Relaxed structures: P63/mmc NbSe2(0001) on Fm-3m BaF2(110)

10 cells of NbSe2(0001) on 4 of BaF2(110), with [1-100] along [001]; the film is strained by +2.5% and +0.4% in the plane and −1.0% along its normal. The learned potential PET-MAD placed the film on the substrate, for up to three pairs of terminations. DFT then relaxed up to 6 Å on each side of the interface, with the rest of the substrate held and the rest of the film rigid, and the same atoms of each slab alone.

The interface (36 Ba, 72 F, 20 Nb and 40 Se atoms), relaxed in r2SCAN+rVV10:
168
Lattice="0 6.1552 0 -17.4096 0 0 0 0 43.2" pbc="T T F"
F -15.233 1.424 6.62
F -10.881 1.424 6.62
F -6.528 1.424 6.62
F -2.176 1.424 6.62
F -15.232 4.73 6.609
F -10.88 4.73 6.609
F -6.527 4.73 6.609
F -2.175 4.73 6.609
Ba -13.058 0 6.697
Ba -8.706 0 6.697
Ba -4.354 0 6.697
Ba -0.001 0 6.697
Ba -15.236 3.079 8.674
Ba -10.884 3.079 8.674
Ba -6.531 3.079 8.674
Ba -2.179 3.079 8.674
F -13.057 1.529 8.754
F -8.705 1.529 8.754
F -4.352 1.529 8.754
F 0 1.529 8.754
F -13.059 4.629 8.753
F -8.706 4.629 8.753
F -4.354 4.629 8.753
F -0.001 4.629 8.753
Ba -13.059 0.001 10.948
Ba -8.707 0.001 10.948
Ba -4.354 0.001 10.948
Ba -0.002 0.001 10.948
F -15.234 1.545 10.916
F -10.882 1.545 10.916
F -6.53 1.545 10.916
F -2.177 1.545 10.916
F -15.233 4.61 10.916
F -10.88 4.61 10.916
F -6.528 4.61 10.916
F -2.175 4.61 10.916
F -13.057 1.539 13.114
F -8.705 1.539 13.114
F -4.352 1.539 13.114
F 0 1.539 13.114
Ba -15.233 3.078 13.114
Ba -10.881 3.078 13.114
Ba -6.529 3.078 13.114
Ba -2.176 3.078 13.114
F -13.057 4.616 13.114
F -8.705 4.616 13.114
F -4.352 4.616 13.114
F 0 4.616 13.114
Ba -13.057 0 15.29
Ba -8.705 0 15.29
Ba -4.352 0 15.29
Ba 0 0 15.29
F -15.233 1.539 15.29
F -10.881 1.539 15.29
F -6.529 1.539 15.29
F -2.176 1.539 15.29
F -15.233 4.616 15.29
F -10.881 4.616 15.29
F -6.529 4.616 15.29
F -2.176 4.616 15.29
F -13.057 1.539 17.467
F -8.705 1.539 17.467
F -4.352 1.539 17.467
F 0 1.539 17.467
Ba -15.233 3.078 17.467
Ba -10.881 3.078 17.467
Ba -6.529 3.078 17.467
Ba -2.176 3.078 17.467
F -13.057 4.616 17.467
F -8.705 4.616 17.467
F -4.352 4.616 17.467
F 0 4.616 17.467
Ba -13.056 0.008 19.631
Ba -8.705 0.008 19.631
Ba -4.353 6.153 19.627
Ba 0.001 6.153 19.627
F -15.234 1.547 19.659
F -6.527 1.546 19.658
F -2.176 1.538 19.654
F -10.881 1.555 19.663
F -15.229 4.615 19.656
F -10.881 4.623 19.653
F -6.533 4.615 19.656
F -2.176 4.608 19.659
F -13.056 1.545 21.818
F -8.705 1.544 21.818
F -4.353 1.525 21.815
F 0.002 1.525 21.815
F -17.407 4.615 21.812
F -13.054 4.645 21.828
F -8.706 4.644 21.828
F -4.354 4.614 21.811
Ba -15.229 3.084 21.89
Ba -10.88 3.104 21.89
Ba -6.532 3.083 21.89
Ba -2.176 3.065 21.888
Ba -13.053 0.025 23.891
Ba -8.708 0.024 23.89
F -15.252 1.457 23.944
F -10.88 1.474 23.918
F -6.508 1.456 23.946
F -2.175 4.702 23.939
Ba -17.405 6.148 23.871
Ba -4.355 6.147 23.871
F -2.176 1.438 23.968
F -15.21 4.716 23.968
F -10.881 4.73 23.997
F -6.551 4.716 23.967
Se -14.385 1.219 27.124
Se -10.892 1.209 27.112
Se -7.399 1.22 27.124
Se -16.121 4.282 27.068
Se -12.635 4.268 27.054
Se -9.15 4.269 27.054
Se -5.664 4.283 27.069
Se -2.188 4.291 27.082
Se -3.92 1.239 27.151
Se -0.456 1.239 27.151
Nb -12.634 0.12 28.739
Nb -9.15 0.12 28.739
Nb -14.379 3.309 28.737
Nb -10.892 3.297 28.726
Nb -7.406 3.31 28.738
Nb -16.117 0.119 28.756
Nb -5.669 0.119 28.757
Nb -2.187 0.118 28.771
Nb -3.926 3.327 28.766
Nb -0.449 3.328 28.765
Se -14.371 1.226 30.358
Se -10.892 1.221 30.353
Se -7.413 1.227 30.359
Se -3.931 1.232 30.373
Se -0.444 1.232 30.373
Se -16.104 4.285 30.421
Se -12.628 4.278 30.395
Se -9.157 4.278 30.396
Se -5.68 4.285 30.422
Se -2.188 4.288 30.44
Se -16.117 2.284 33.432
Se -12.635 2.284 33.432
Se -9.153 2.284 33.432
Se -5.671 2.284 33.432
Se -2.189 2.284 33.432
Se -14.376 5.361 33.432
Se -10.894 5.361 33.432
Se -7.412 5.361 33.432
Se -3.93 5.361 33.432
Se -0.448 5.361 33.432
Nb -16.116 0.237 35.062
Nb -12.634 0.237 35.062
Nb -9.152 0.237 35.062
Nb -5.671 0.237 35.062
Nb -2.189 0.237 35.062
Nb -14.375 3.315 35.062
Nb -10.893 3.315 35.062
Nb -7.412 3.315 35.062
Nb -3.93 3.315 35.062
Nb -0.448 3.315 35.062
Se -16.12 2.278 36.71
Se -12.638 2.278 36.71
Se -9.156 2.278 36.71
Se -5.674 2.278 36.71
Se -2.192 2.278 36.71
Se -14.379 5.356 36.71
Se -10.897 5.356 36.71
Se -7.415 5.356 36.71
Se -3.933 5.356 36.71
Se -0.451 5.356 36.71

The strained slab of P63/mmc NbSe2(0001) alone (20 Nb and 40 Se atoms), relaxed in r2SCAN+rVV10:
60
Lattice="0 6.1552 0 -17.4096 0 0 0 0 23.04" pbc="T T F"
Se -14.385 1.254 6.725
Se -10.903 1.254 6.725
Se -7.421 1.254 6.725
Se -3.939 1.254 6.725
Se -0.457 1.254 6.725
Se -16.126 4.332 6.725
Se -12.644 4.332 6.725
Se -9.162 4.332 6.725
Se -5.68 4.332 6.725
Se -2.198 4.332 6.725
Nb -16.126 0.22 8.379
Nb -12.644 0.22 8.379
Nb -9.162 0.22 8.379
Nb -5.68 0.22 8.379
Nb -2.198 0.22 8.379
Nb -14.385 3.297 8.379
Nb -10.903 3.297 8.379
Nb -7.421 3.297 8.379
Nb -3.939 3.297 8.379
Nb -0.457 3.297 8.379
Se -14.385 1.254 10.016
Se -10.903 1.254 10.016
Se -7.421 1.254 10.016
Se -3.94 1.254 10.016
Se -0.458 1.254 10.016
Se -16.126 4.332 10.016
Se -12.644 4.332 10.016
Se -9.162 4.332 10.016
Se -5.681 4.332 10.016
Se -2.199 4.332 10.016
Se -16.133 2.271 12.985
Se -12.651 2.271 12.985
Se -9.169 2.271 12.985
Se -5.688 2.271 12.985
Se -2.206 2.271 12.985
Se -14.392 5.348 12.985
Se -10.911 5.348 12.985
Se -7.428 5.348 12.985
Se -3.947 5.348 12.985
Se -0.465 5.348 12.985
Nb -16.133 0.224 14.615
Nb -12.651 0.224 14.615
Nb -9.169 0.224 14.615
Nb -5.687 0.224 14.615
Nb -2.205 0.224 14.615
Nb -14.392 3.302 14.615
Nb -10.91 3.302 14.615
Nb -7.428 3.302 14.615
Nb -3.946 3.302 14.615
Nb -0.464 3.302 14.615
Se -16.136 2.265 16.263
Se -12.655 2.265 16.263
Se -9.172 2.265 16.263
Se -5.691 2.265 16.263
Se -2.209 2.265 16.263
Se -14.395 5.343 16.263
Se -10.914 5.343 16.263
Se -7.432 5.343 16.263
Se -3.95 5.343 16.263
Se -0.468 5.343 16.263
